Relaxed structures: La4N2O3

Hydrostatic pressure was applied to La4N2O3. The atoms and the lattice relaxed at each pressure.

La4N2O3 (P-6m2), unstable to distortion according to a learned potential, relaxed in PBE (Quantum ESPRESSO):
{"group": "P-6m2", "cell": {"a": 7.323, "c": 3.565}, "sites": [["La", "1c", "1/3", "2/3", 0], ["La", "3k", 0.3211, 0.1606, 0.5], ["N", "1a", 0, 0, 0], ["N", "1e", "2/3", "1/3", 0], ["O", "3k", 0.2026, 0.4052, 0.5]]}

La4N2O3 (P-6m2), at 1.5 GPa, relaxed in PBE (Quantum ESPRESSO):
{"group": "P-6m2", "cell": {"a": 7.29, "c": 3.549}, "sites": [["La", "1c", "1/3", "2/3", 0], ["La", "3k", 0.322, 0.161, 0.5], ["N", "1a", 0, 0, 0], ["N", "1e", "2/3", "1/3", 0], ["O", "3k", 0.2026, 0.4053, 0.5]]}

La4N2O3 (P-6m2), at 3 GPa, relaxed in PBE (Quantum ESPRESSO):
{"group": "P-6m2", "cell": {"a": 7.258, "c": 3.533}, "sites": [["La", "1c", "1/3", "2/3", 0], ["La", "3k", 0.3227, 0.1614, 0.5], ["N", "1a", 0, 0, 0], ["N", "1e", "2/3", "1/3", 0], ["O", "3k", 0.2026, 0.4053, 0.5]]}

La4N2O3 (P-6m2), at 4.5 GPa, relaxed in PBE (Quantum ESPRESSO):
{"group": "P-6m2", "cell": {"a": 7.227, "c": 3.518}, "sites": [["La", "1c", "1/3", "2/3", 0], ["La", "3k", 0.3235, 0.1617, 0.5], ["N", "1a", 0, 0, 0], ["N", "1e", "2/3", "1/3", 0], ["O", "3k", 0.2026, 0.4052, 0.5]]}
